Relaxed structures from a DFT study of Mn on W's site at the 1/2⟨111⟩ screw dislocation in W (Im-3m)

They can include metastable forms and reference structures, such as a clean host or a free molecule. Learned potentials proposed many of the starting structures, and made any amorphous part.

The defect in the dipole's cell (MnW692, net moment 1.9 μB), relaxed in PBEsol with the first 510 atoms held:
693
Lattice="27.0911 -24.573 1.3645 27.0911 24.573 -1.3645 0 0 8.1959" pbc="T T T"
W 27.739 21.22 -1.048
W 14.846 12.286 -0.56
W 38.057 12.286 -0.622
W 18.725 10.058 -0.394
W 34.188 10.056 -0.444
W 18.725 14.513 -0.394
W 34.188 14.516 -0.444
W 18.73 5.598 -0.292
W 22.596 7.825 -0.271
W 30.321 7.82 -0.297
W 26.46 10.053 -0.285
W 22.595 12.285 -0.315
W 30.324 12.285 -0.341
W 26.46 14.517 -0.285
W 22.596 16.746 -0.27
W 30.321 16.75 -0.297
W 30.312 3.35 -0.165
W 26.457 5.587 -0.202
W 26.457 18.983 -0.201
W 30.312 21.222 -0.164
W 18.73 1.13 -0.056
W 9.648 3.382 -0.082
W 22.593 3.359 -0.137
W 44.512 5.593 -0.102
W 26.447 1.117 -0.048
W 26.448 23.455 -0.047
W 40.648 3.377 0.072
W 9.663 7.834 0.073
W 18.719 -3.354 0.215
W 34.16 -3.37 0.227
W 14.889 -1.138 0.218
W 38.027 -1.144 0.23
W 40.638 7.83 0.151
W 47.11 -3.366 0.29
W 13.558 5.616 0.33
W 13.552 10.061 0.293
W 4.501 -1.111 0.377
W 43.255 -1.134 0.372
W 50.966 -1.122 0.412
W 36.764 5.599 0.416
W 36.767 10.057 0.356
W 36.767 14.515 0.355
W 14.84 -5.6 0.491
W 8.349 1.134 0.536
W 47.103 1.11 0.531
W 17.436 7.83 0.506
W 32.897 7.823 0.546
W 17.432 12.285 0.46
W 32.9 12.285 0.502
W 32.897 16.749 0.546
W 38.052 -10.062 0.614
W 38.046 -5.617 0.577
W 21.306 10.056 0.584
W 29.036 10.053 0.603
W 25.172 12.285 0.616
W 21.306 14.514 0.584
W 29.035 14.518 0.603
W 13.577 1.143 0.677
W 36.715 1.137 0.689
W 17.444 3.369 0.681
W 32.885 3.353 0.693
W 21.307 5.595 0.679
W 29.031 5.586 0.688
W 25.172 7.822 0.658
W 25.172 16.748 0.659
W 21.307 18.976 0.68
W 29.031 18.985 0.689
W 10.966 -7.831 0.756
W 41.941 -7.835 0.835
W 10.956 -3.378 0.835
W 25.167 3.355 0.781
W 43.236 3.365 0.773
W 25.166 21.217 0.783
W 21.302 1.125 0.865
W 29.02 1.113 0.852
W 8.365 5.604 0.854
W 43.219 7.826 0.924
W 7.092 -5.594 1.009
W 41.956 -3.383 0.989
W 17.446 -1.116 1.026
W 25.157 -1.118 0.955
W 32.874 -1.131 0.963
W 45.821 -5.601 1.074
W 39.346 1.143 1.141
W 12.257 3.415 1.137
W 39.347 5.603 1.138
W 12.257 7.837 1.137
W 39.348 10.059 1.138
W 49.684 -3.36 1.23
W 7.067 -1.116 1.246
W 17.422 -5.593 1.263
W 36.739 -3.383 1.285
W 45.821 -1.131 1.311
W 16.141 10.059 1.327
W 35.477 12.286 1.317
W 16.141 14.512 1.328
W 36.754 -7.834 1.438
W 13.556 -3.378 1.437
W 3.211 1.126 1.408
W 49.675 1.114 1.422
W 16.149 5.603 1.419
W 35.477 7.826 1.351
W 35.476 16.746 1.351
W 13.547 -12.287 1.528
W 13.547 -7.831 1.515
W 35.459 3.365 1.501
W 20.017 7.828 1.501
W 23.884 10.054 1.53
W 31.611 10.053 1.461
W 20.015 12.285 1.454
W 27.748 12.285 1.518
W 23.884 14.516 1.531
W 31.611 14.518 1.461
W 20.017 16.743 1.502
W 10.935 1.141 1.594
W 41.98 1.137 1.584
W 7.069 3.37 1.591
W 45.81 3.354 1.582
W 23.882 5.591 1.617
W 31.605 5.588 1.551
W 27.747 7.82 1.56
W 27.747 16.75 1.561
W 23.882 18.98 1.618
W 31.605 18.983 1.552
W 40.643 -10.062 1.658
W 40.648 -5.617 1.696
W 16.163 1.133 1.737
W 31.592 1.111 1.744
W 20.019 3.365 1.655
W 27.739 3.351 1.683
W 27.739 21.22 1.684
W 9.673 -5.6 1.781
W 23.876 1.121 1.778
W 27.728 -23.452 1.859
W 44.527 -7.831 1.871
W 20.012 -1.111 1.896
W 27.729 -1.121 1.861
W 35.441 -1.134 1.903
W 10.956 5.617 1.943
W 41.931 5.599 1.859
W 41.928 10.058 1.919
W 44.535 -3.37 2.048
W 40.669 -1.142 2.046
W 5.793 -3.355 2.058
W 16.145 -3.365 2.138
W 9.624 -1.138 2.056
W 38.057 7.83 2.124
W 38.057 12.286 2.11
W 35.455 -5.603 2.22
W 1.929 -1.114 2.218
W 48.393 -1.127 2.232
W 38.048 3.378 2.202
W 14.85 7.834 2.201
W 14.846 12.286 2.172
W 16.128 -7.826 2.288
W 5.783 1.13 2.329
W 52.247 1.117 2.321
W 18.725 10.058 2.338
W 34.188 10.056 2.288
W 18.725 14.513 2.338
W 34.188 14.516 2.288
W 44.537 1.116 2.394
W 14.865 3.382 2.354
W 18.73 5.598 2.44
W 34.182 5.592 2.377
W 30.321 7.82 2.435
W 26.46 10.053 2.447
W 22.595 12.285 2.417
W 30.324 12.285 2.391
W 26.46 14.517 2.447
W 30.321 16.75 2.435
W 39.348 -12.287 2.501
W 12.256 -10.059 2.502
W 39.347 -7.838 2.502
W 12.257 -5.603 2.502
W 39.347 -3.416 2.502
W 12.258 -1.144 2.499
W 26.457 5.587 2.53
W 22.596 7.825 2.461
W 22.596 16.746 2.462
W 26.457 18.983 2.531
W 34.158 1.115 2.613
W 9.648 3.382 2.65
W 22.593 3.359 2.595
W 30.312 3.35 2.567
W 44.512 5.593 2.63
W 30.312 21.222 2.568
W 18.73 1.13 2.676
W 26.447 1.117 2.684
W 26.448 23.455 2.685
W 43.239 -5.604 2.786
W 22.584 -1.114 2.787
W 30.302 -1.126 2.774
W 40.648 3.377 2.804
W 9.663 7.834 2.805
W 8.368 -3.366 2.867
W 18.719 -3.354 2.947
W 40.638 7.83 2.883
W 34.16 -3.37 2.959
W 47.11 -3.366 3.022
W 14.889 -1.138 2.95
W 38.027 -1.144 2.962
W 13.552 10.061 3.025
W 4.501 -1.111 3.109
W 43.255 -1.134 3.104
W 50.966 -1.122 3.144
W 13.558 5.616 3.062
W 36.764 5.599 3.148
W 36.767 10.057 3.088
W 36.767 14.515 3.087
W 14.84 -5.6 3.223
W 17.436 7.83 3.238
W 17.432 12.285 3.192
W 32.9 12.285 3.234
W 38.052 -14.512 3.345
W 14.837 -10.058 3.283
W 38.052 -10.062 3.346
W 38.046 -5.617 3.309
W 8.349 1.134 3.268
W 47.103 1.11 3.263
W 32.897 7.823 3.278
W 21.306 10.056 3.316
W 29.036 10.053 3.335
W 25.172 12.285 3.348
W 21.306 14.514 3.316
W 29.035 14.518 3.335
W 32.897 16.749 3.278
W 13.577 1.143 3.409
W 36.715 1.138 3.421
W 17.444 3.369 3.413
W 32.885 3.353 3.425
W 21.307 5.595 3.411
W 29.031 5.586 3.42
W 25.172 7.822 3.39
W 25.172 16.748 3.391
W 21.307 18.976 3.412
W 29.031 18.985 3.421
W 10.966 -7.831 3.488
W 25.167 3.355 3.513
W 43.236 3.365 3.505
W 25.166 21.217 3.515
W 41.941 -7.835 3.567
W 10.956 -3.378 3.567
W 21.302 1.125 3.597
W 29.02 1.113 3.584
W 8.365 5.604 3.586
W 7.092 -5.594 3.741
W 41.956 -3.383 3.721
W 25.157 -1.118 3.687
W 32.874 -1.131 3.695
W 43.219 7.826 3.656
W 45.821 -5.601 3.806
W 17.446 -1.116 3.758
W 39.346 1.143 3.873
W 12.257 3.415 3.869
W 39.347 5.603 3.87
W 12.257 7.837 3.869
W 39.348 10.059 3.87
W 17.422 -5.593 3.995
W 36.739 -3.383 4.017
W 49.684 -3.36 3.962
W 7.067 -1.116 3.978
W 45.821 -1.131 4.042
W 35.477 12.286 4.049
W 3.211 1.126 4.14
W 35.477 7.826 4.083
W 16.141 10.059 4.059
W 16.141 14.512 4.06
W 35.476 16.746 4.083
W 13.547 -7.831 4.247
W 36.754 -7.834 4.17
W 13.556 -3.378 4.169
W 49.675 1.114 4.154
W 35.459 3.365 4.233
W 16.149 5.603 4.151
W 20.017 7.828 4.233
W 31.611 10.053 4.193
W 20.015 12.285 4.186
W 31.611 14.518 4.193
W 20.017 16.743 4.234
W 13.547 -12.287 4.26
W 10.935 1.141 4.326
W 41.98 1.137 4.316
W 7.069 3.37 4.323
W 45.811 3.354 4.314
W 23.882 5.591 4.349
W 31.605 5.588 4.283
W 27.747 7.82 4.292
W 23.884 10.054 4.262
W 27.748 12.285 4.25
W 23.884 14.516 4.263
W 27.747 16.75 4.293
W 31.605 18.983 4.283
W 40.643 -10.062 4.39
W 40.648 -5.617 4.428
W 20.019 3.365 4.387
W 27.739 3.351 4.415
W 23.882 18.98 4.35
W 27.739 21.22 4.416
W 9.673 -5.6 4.513
W 16.163 1.133 4.469
W 23.876 1.121 4.51
W 31.592 1.111 4.475
W 27.728 -23.452 4.591
W 44.527 -7.831 4.603
W 20.012 -1.111 4.628
W 27.729 -1.121 4.593
W 35.441 -1.134 4.635
W 41.931 5.599 4.591
W 10.956 5.617 4.675
W 41.928 10.058 4.651
W 5.793 -3.355 4.79
W 44.535 -3.37 4.78
W 9.624 -1.138 4.788
W 40.669 -1.142 4.778
W 38.057 12.286 4.842
W 16.145 -3.365 4.87
W 38.048 3.378 4.934
W 14.85 7.834 4.933
W 38.057 7.83 4.856
W 14.846 12.286 4.904
W 16.128 -7.827 5.02
W 35.455 -5.603 4.952
W 1.929 -1.114 4.95
W 48.393 -1.127 4.964
W 34.188 10.056 5.02
W 34.188 14.516 5.02
W 5.783 1.13 5.061
W 44.537 1.116 5.126
W 52.247 1.117 5.053
W 14.865 3.382 5.086
W 34.182 5.592 5.109
W 18.725 10.058 5.07
W 22.595 12.285 5.149
W 30.324 12.285 5.123
W 18.725 14.513 5.07
W 39.348 -12.287 5.233
W 12.256 -10.059 5.234
W 39.347 -7.838 5.234
W 12.257 -5.603 5.234
W 39.347 -3.416 5.234
W 12.258 -1.144 5.231
W 18.73 5.598 5.172
W 22.596 7.825 5.193
W 30.321 7.82 5.167
W 26.46 10.053 5.179
W 26.46 14.517 5.179
W 22.596 16.746 5.194
W 30.321 16.75 5.167
W 34.158 1.115 5.345
W 22.593 3.359 5.327
W 30.312 3.35 5.299
W 26.457 5.587 5.262
W 26.457 18.983 5.263
W 30.312 21.222 5.3
W 18.73 1.13 5.408
W 26.447 1.117 5.416
W 9.648 3.382 5.382
W 44.512 5.593 5.362
W 26.448 23.455 5.417
W 43.239 -5.604 5.518
W 22.584 -1.114 5.519
W 30.302 -1.126 5.506
W 40.648 3.377 5.536
W 9.663 7.834 5.537
W 8.368 -3.366 5.599
W 40.638 7.83 5.615
W 18.719 -3.354 5.679
W 34.16 -3.37 5.691
W 14.889 -1.138 5.682
W 38.027 -1.144 5.694
W 47.11 -3.366 5.754
W 4.501 -1.111 5.841
W 43.255 -1.134 5.836
W 13.558 5.616 5.794
W 13.552 10.061 5.757
W 36.767 10.057 5.819
W 36.767 14.515 5.819
W 50.966 -1.122 5.876
W 36.764 5.599 5.88
W 17.432 12.285 5.924
W 14.837 -10.058 6.015
W 14.84 -5.6 5.955
W 38.046 -5.617 6.041
W 8.349 1.134 6
W 47.103 1.11 5.995
W 17.436 7.83 5.97
W 32.897 7.823 6.01
W 21.306 10.056 6.048
W 32.9 12.285 5.966
W 21.306 14.514 6.048
W 32.897 16.749 6.01
W 38.052 -14.512 6.077
W 38.052 -10.062 6.078
W 13.577 1.143 6.141
W 17.444 3.369 6.145
W 21.307 5.595 6.143
W 25.172 7.822 6.122
W 29.036 10.053 6.067
W 25.172 12.285 6.08
W 29.035 14.518 6.067
W 25.172 16.748 6.123
W 21.307 18.976 6.144
W 10.966 -7.831 6.22
W 36.715 1.138 6.153
W 25.167 3.355 6.245
W 32.885 3.353 6.157
W 43.236 3.365 6.237
W 29.031 5.586 6.152
W 29.031 18.985 6.153
W 25.166 21.217 6.247
W 41.941 -7.835 6.299
W 10.956 -3.378 6.299
W 21.302 1.125 6.329
W 29.02 1.113 6.316
W 8.365 5.604 6.318
W 25.157 -1.118 6.419
W 32.874 -1.131 6.427
W 43.219 7.826 6.388
W 7.092 -5.594 6.473
W 45.821 -5.601 6.538
W 41.956 -3.383 6.453
W 17.446 -1.116 6.49
W 39.346 1.143 6.604
W 12.257 3.415 6.601
W 39.347 5.603 6.602
W 12.257 7.837 6.601
W 39.348 10.059 6.602
W 17.422 -5.593 6.727
W 36.739 -3.383 6.749
W 49.684 -3.36 6.693
W 7.067 -1.116 6.71
W 45.821 -1.131 6.774
W 35.477 7.826 6.815
W 16.141 10.059 6.791
W 35.477 12.286 6.781
W 16.141 14.512 6.792
W 35.476 16.746 6.815
W 36.754 -7.834 6.902
W 13.556 -3.378 6.901
W 3.211 1.126 6.872
W 49.675 1.114 6.886
W 16.149 5.603 6.883
W 31.611 10.053 6.925
W 20.015 12.285 6.918
W 31.611 14.518 6.926
W 13.547 -12.287 6.992
W 13.547 -7.831 6.979
W 41.98 1.137 7.048
W 35.459 3.365 6.965
W 45.81 3.354 7.046
W 31.605 5.588 7.015
W 20.017 7.828 6.965
W 27.747 7.82 7.024
W 23.884 10.054 6.994
W 27.748 12.285 6.982
W 23.884 14.516 6.995
W 20.017 16.743 6.966
W 27.747 16.75 7.025
W 31.605 18.983 7.016
W 40.643 -10.062 7.122
W 10.935 1.141 7.058
W 7.069 3.37 7.055
W 20.019 3.365 7.119
W 27.739 3.351 7.147
W 23.882 5.591 7.081
W 23.882 18.98 7.082
W 9.673 -5.6 7.245
W 40.648 -5.617 7.16
W 16.163 1.133 7.201
W 23.876 1.121 7.242
W 31.592 1.111 7.208
W 27.728 -23.452 7.323
W 44.527 -7.831 7.335
W 27.729 -1.121 7.325
W 41.931 5.599 7.323
W 20.012 -1.111 7.36
W 35.441 -1.134 7.367
W 10.956 5.617 7.407
W 41.928 10.058 7.383
W 5.793 -3.355 7.522
W 44.535 -3.37 7.512
W 9.624 -1.138 7.52
W 40.669 -1.142 7.51
W 16.145 -3.365 7.602
W 38.057 7.83 7.588
W 35.455 -5.603 7.684
W 1.929 -1.114 7.682
W 48.393 -1.127 7.696
W 38.048 3.378 7.666
W 14.85 7.834 7.665
W 16.128 -7.827 7.752
W 5.783 1.13 7.793
W 52.247 1.117 7.785
W 14.865 3.382 7.819
W 34.182 5.592 7.841
W 44.537 1.116 7.858
W 39.348 -12.287 7.966
W 12.256 -10.059 7.966
W 39.347 -7.838 7.966
W 12.257 -5.603 7.966
W 39.347 -3.416 7.966
W 12.258 -1.144 7.963
W 34.158 1.115 8.077
W 43.239 -5.604 8.25
W 30.302 -1.126 8.238
W 8.368 -3.366 8.331
W 22.584 -1.114 8.251
W 14.837 -10.058 8.748
W 38.052 -14.512 8.809
W 4.493 3.367 0.618
W 47.091 5.591 0.723
W 29.011 -3.361 1.044
W 25.148 -18.98 1.108
W 25.148 -5.592 1.109
W 21.293 -3.352 1.072
W 32.873 -18.972 1.198
W 21.286 -16.749 1.204
W 29.006 -16.742 1.178
W 25.153 -14.5 1.202
W 21.287 -12.286 1.249
W 28.987 -12.286 1.235
W 25.154 -10.071 1.203
W 21.286 -7.823 1.204
W 29.005 -7.83 1.179
W 32.873 -5.6 1.199
W 32.875 -14.513 1.301
W 32.875 -10.06 1.301
W 17.417 -14.516 1.35
W 17.418 -10.057 1.35
W 36.757 -12.287 1.467
W 23.866 -21.219 1.955
W 27.721 -18.976 2.021
W 27.721 -5.596 2.022
W 23.866 -3.354 1.956
W 31.584 -3.367 1.984
W 23.86 -16.746 2.078
W 31.583 -16.741 2.138
W 27.71 -14.5 2.114
W 23.876 -12.285 2.126
W 27.709 -10.071 2.115
W 23.86 -7.826 2.079
W 31.584 -7.832 2.138
W 20 -5.59 2.088
W 19.998 -14.517 2.178
W 31.584 -12.286 2.185
W 19.998 -10.055 2.178
W 35.462 -14.513 2.311
W 16.129 -12.286 2.322
W 35.462 -10.06 2.312
W 48.384 3.352 2.438
W 26.438 -21.216 2.856
W 26.438 -3.357 2.858
W 22.575 -18.983 2.95
W 30.295 -18.974 2.959
W 26.432 -16.739 2.98
W 22.578 -14.513 3.035
Mn 26.433 -12.286 3.023
W 22.577 -10.058 3.036
W 26.433 -7.833 2.981
W 22.575 -5.589 2.951
W 30.296 -5.598 2.96
W 18.709 -16.749 3.093
W 34.167 -16.742 3.133
W 30.289 -14.51 3.055
W 18.707 -12.286 3.137
W 30.289 -10.062 3.055
W 18.709 -7.824 3.093
W 34.167 -7.831 3.133
W 34.17 -12.286 3.179
W 4.493 3.366 3.35
W 47.091 5.59 3.455
W 29.01 -21.212 3.775
W 25.148 -18.979 3.839
W 25.148 -5.593 3.84
W 21.293 -3.352 3.804
W 29.01 -3.361 3.776
W 32.873 -18.971 3.93
W 21.287 -16.748 3.935
W 29.006 -16.741 3.909
W 25.154 -14.499 3.917
W 28.991 -12.286 3.948
W 25.153 -10.072 3.918
W 21.287 -7.824 3.936
W 29.006 -7.83 3.91
W 32.873 -5.601 3.931
W 32.875 -14.512 4.032
W 21.286 -12.286 3.98
W 32.875 -10.06 4.033
W 17.418 -14.516 4.082
W 17.418 -10.057 4.082
W 36.757 -12.287 4.199
W 23.866 -21.219 4.687
W 23.865 -3.353 4.688
W 31.584 -3.367 4.716
W 27.721 -18.977 4.753
W 23.861 -16.745 4.809
W 27.709 -14.498 4.829
W 23.876 -12.286 4.842
W 27.709 -10.073 4.829
W 23.861 -7.826 4.81
W 20 -5.589 4.82
W 27.721 -5.595 4.754
W 31.584 -16.741 4.869
W 19.997 -14.517 4.909
W 31.584 -12.286 4.917
W 19.997 -10.055 4.91
W 31.584 -7.831 4.87
W 35.462 -14.512 5.043
W 35.462 -10.061 5.044
W 16.128 -12.286 5.053
W 48.384 3.352 5.17
W 26.437 -21.215 5.588
W 26.438 -3.357 5.59
W 22.575 -18.982 5.682
W 30.295 -18.974 5.691
W 26.433 -16.743 5.711
W 26.432 -12.286 5.738
W 26.433 -7.828 5.712
W 22.576 -5.59 5.683
W 30.295 -5.598 5.692
W 18.709 -16.749 5.825
W 22.574 -14.515 5.767
W 30.293 -14.512 5.786
W 22.574 -10.056 5.767
W 30.293 -10.059 5.786
W 18.709 -7.824 5.825
W 34.167 -16.741 5.865
W 18.707 -12.286 5.869
W 34.168 -12.286 5.911
W 34.167 -7.832 5.865
W 4.493 3.367 6.082
W 47.091 5.591 6.187
W 29.01 -21.212 6.507
W 21.293 -3.352 6.536
W 29.01 -3.361 6.508
W 25.148 -18.98 6.571
W 29.004 -16.739 6.64
W 29.004 -7.833 6.64
W 25.148 -5.591 6.572
W 32.873 -18.971 6.662
W 21.286 -16.749 6.668
W 25.148 -14.511 6.652
W 21.289 -12.286 6.71
W 29.002 -12.286 6.684
W 25.148 -10.061 6.653
W 21.286 -7.823 6.668
W 32.873 -5.601 6.664
W 17.418 -14.516 6.815
W 32.876 -14.513 6.765
W 17.418 -10.057 6.815
W 32.876 -10.06 6.765
W 36.757 -12.287 6.931
W 23.866 -21.219 7.419
W 23.866 -3.354 7.42
W 31.584 -3.367 7.448
W 27.721 -18.977 7.485
W 23.862 -16.743 7.543
W 23.862 -7.828 7.544
W 27.721 -5.595 7.486
W 31.584 -16.742 7.601
W 19.996 -14.517 7.642
W 27.716 -14.51 7.575
W 23.864 -12.286 7.588
W 19.997 -10.055 7.642
W 27.716 -10.061 7.575
W 31.584 -7.831 7.602
W 20 -5.59 7.552
W 31.58 -12.286 7.651
W 35.461 -14.513 7.775
W 16.129 -12.286 7.786
W 35.462 -10.06 7.775
W 48.384 3.352 7.903
W 26.438 -21.215 8.32
W 26.438 -3.357 8.322
W 22.574 -18.983 8.414
W 30.295 -18.973 8.424
W 26.432 -16.743 8.444
W 26.432 -7.828 8.445
W 22.575 -5.589 8.415
W 30.295 -5.6 8.424
W 22.574 -14.516 8.5
W 30.293 -14.512 8.52
W 26.432 -12.285 8.504
W 22.574 -10.056 8.5
W 30.293 -10.06 8.52
W 18.709 -16.749 8.557
W 34.167 -16.741 8.597
W 18.709 -12.286 8.601
W 34.169 -12.286 8.643
W 18.709 -7.824 8.557
W 34.167 -7.831 8.598
W 29.011 -21.212 9.238

The defect in the perfect supercell (MnW215, net moment 1.8 μB), relaxed in PBEsol with the first 36 atoms held:
216
Lattice="20.6059 0 -0.9107 11.5908 20.0759 0 0 0 8.1959" pbc="T T T"
W 7.727 8.923 0
W 11.591 11.153 0
W 23.182 13.384 0
W 19.318 15.615 0
W 10.303 8.923 0.911
W 6.439 11.153 0.911
W 18.03 13.384 0.911
W 21.894 15.615 0.911
W 9.015 6.692 1.821
W 9.015 11.153 1.821
W 20.606 13.384 1.821
W 20.606 17.845 1.821
W 7.727 8.923 2.732
W 11.591 11.153 2.732
W 23.182 13.384 2.732
W 19.318 15.615 2.732
W 10.303 8.923 3.643
W 6.439 11.153 3.643
W 18.03 13.384 3.643
W 21.894 15.615 3.643
W 9.015 6.692 4.553
W 9.015 11.153 4.553
W 20.606 13.384 4.553
W 20.606 17.845 4.553
W 7.727 8.923 5.464
W 11.591 11.153 5.464
W 23.182 13.384 5.464
W 19.318 15.615 5.464
W 10.303 8.923 6.375
W 6.439 11.153 6.375
W 18.03 13.384 6.375
W 21.894 15.615 6.375
W 9.015 6.692 7.285
W 9.015 11.153 7.285
W 20.606 13.384 7.285
W 20.606 17.845 7.285
W 20.596 0.017 -0.905
W 7.726 0 0
W 15.463 0.005 0
W 3.858 2.23 0
W 11.594 2.231 0
Mn 19.318 2.23 0
W 7.726 4.461 0
W 15.463 4.456 0
W 23.173 4.456 0
W 3.86 6.688 0
W 11.592 6.691 0
W 19.318 6.681 0
W 15.456 8.92 0
W 23.18 8.92 0
W 19.318 11.151 0
W 7.728 13.385 0
W 15.454 13.385 0
W 11.59 15.619 0
W 27.047 15.617 0
W 15.451 17.848 0
W 23.183 17.846 0
W 30.909 17.856 0
W 2.567 0.005 0.911
W 10.304 0.001 0.91
W 18.04 0.019 0.904
W 6.437 2.231 0.91
W 14.172 2.231 0.911
W 21.873 2.231 0.904
W 18.04 4.444 0.905
W 10.304 4.461 0.91
W 6.438 6.691 0.91
W 14.17 6.689 0.91
W 21.891 6.686 0.911
W 18.031 8.918 0.91
W 14.167 11.153 0.911
W 21.893 11.152 0.911
W 10.303 13.386 0.911
W 25.758 13.385 0.91
W 14.165 15.617 0.911
W 18.029 17.846 0.91
W 25.761 17.849 0.91
W 5.148 0.002 1.821
W 12.882 0.001 1.821
W 20.596 0.018 1.81
W 9.015 2.231 1.821
W 16.762 2.231 1.811
W 20.596 4.444 1.811
W 5.147 4.46 1.821
W 12.882 4.46 1.821
W 16.745 6.686 1.82
W 5.15 8.921 1.821
W 12.88 8.922 1.821
W 20.605 8.918 1.821
W 16.742 11.152 1.821
W 24.469 11.152 1.821
W 12.878 13.385 1.821
W 9.016 15.619 1.821
W 16.741 15.616 1.821
W 24.471 15.616 1.822
W 12.876 17.85 1.821
W 28.336 17.851 1.821
W 7.726 0 2.732
W 15.459 0.004 2.731
W 3.857 2.23 2.731
W 11.593 2.231 2.732
W 19.318 2.23 2.714
W 7.726 4.461 2.732
W 15.459 4.458 2.731
W 23.177 4.458 2.731
W 3.861 6.689 2.732
W 11.592 6.691 2.732
W 19.318 6.686 2.731
W 15.456 8.919 2.732
W 23.18 8.92 2.732
W 19.318 11.151 2.732
W 7.727 13.385 2.732
W 15.454 13.384 2.732
W 11.59 15.618 2.732
W 27.047 15.618 2.732
W 15.452 17.848 2.732
W 23.183 17.847 2.732
W 30.909 17.852 2.731
W 2.571 0.003 3.642
W 10.304 0 3.643
W 18.034 0.007 3.64
W 6.436 2.231 3.642
W 14.174 2.231 3.641
W 21.886 2.231 3.639
W 10.304 4.461 3.642
W 18.034 4.455 3.639
W 6.438 6.691 3.643
W 14.169 6.69 3.643
W 21.89 6.684 3.641
W 18.031 8.919 3.642
W 14.167 11.152 3.643
W 21.893 11.151 3.643
W 10.303 13.386 3.643
W 25.758 13.385 3.642
W 14.165 15.617 3.643
W 18.029 17.846 3.642
W 25.76 17.848 3.643
W 5.148 0.001 4.553
W 12.882 0.002 4.553
W 20.602 0.006 4.556
W 9.015 2.231 4.553
W 16.75 2.231 4.556
W 5.148 4.46 4.553
W 12.882 4.46 4.553
W 20.602 4.454 4.556
W 16.746 6.684 4.555
W 5.15 8.921 4.553
W 12.88 8.921 4.553
W 20.605 8.919 4.553
W 16.743 11.152 4.553
W 24.469 11.152 4.554
W 12.878 13.385 4.553
W 9.016 15.618 4.553
W 16.741 15.616 4.554
W 24.471 15.617 4.553
W 12.875 17.853 4.551
W 28.337 17.853 4.555
W 7.726 0 5.464
W 15.459 0.003 5.465
W 3.856 2.23 5.465
W 11.594 2.231 5.464
W 19.318 2.231 5.481
W 7.726 4.461 5.464
W 15.459 4.459 5.465
W 23.177 4.458 5.465
W 3.861 6.69 5.464
W 11.592 6.691 5.464
W 19.318 6.685 5.465
W 15.456 8.92 5.464
W 23.18 8.919 5.464
W 19.318 11.151 5.464
W 7.728 13.386 5.464
W 15.454 13.385 5.464
W 11.59 15.618 5.464
W 27.047 15.617 5.464
W 15.452 17.847 5.464
W 23.183 17.847 5.464
W 30.909 17.851 5.465
W 2.571 0.003 6.375
W 10.304 0.001 6.375
W 18.041 0.018 6.386
W 6.437 2.23 6.374
W 14.173 2.231 6.375
W 21.874 2.23 6.385
W 18.041 4.443 6.386
W 10.304 4.461 6.374
W 6.438 6.691 6.375
W 14.169 6.69 6.375
W 21.891 6.686 6.375
W 18.031 8.919 6.375
W 14.167 11.153 6.375
W 21.894 11.152 6.374
W 10.303 13.386 6.375
W 25.758 13.385 6.375
W 14.165 15.618 6.375
W 18.029 17.846 6.375
W 25.76 17.848 6.375
W 5.148 0.001 7.285
W 12.883 0.002 7.286
W 9.015 2.231 7.285
W 16.763 2.231 7.292
W 20.596 4.442 7.292
W 5.148 4.46 7.285
W 12.883 4.46 7.285
W 16.745 6.687 7.285
W 5.15 8.921 7.285
W 12.88 8.921 7.285
W 20.605 8.918 7.286
W 16.743 11.152 7.285
W 24.469 11.152 7.286
W 12.879 13.385 7.285
W 9.016 15.619 7.286
W 16.741 15.615 7.285
W 24.471 15.616 7.285
W 12.876 17.851 7.286
W 28.336 17.851 7.285
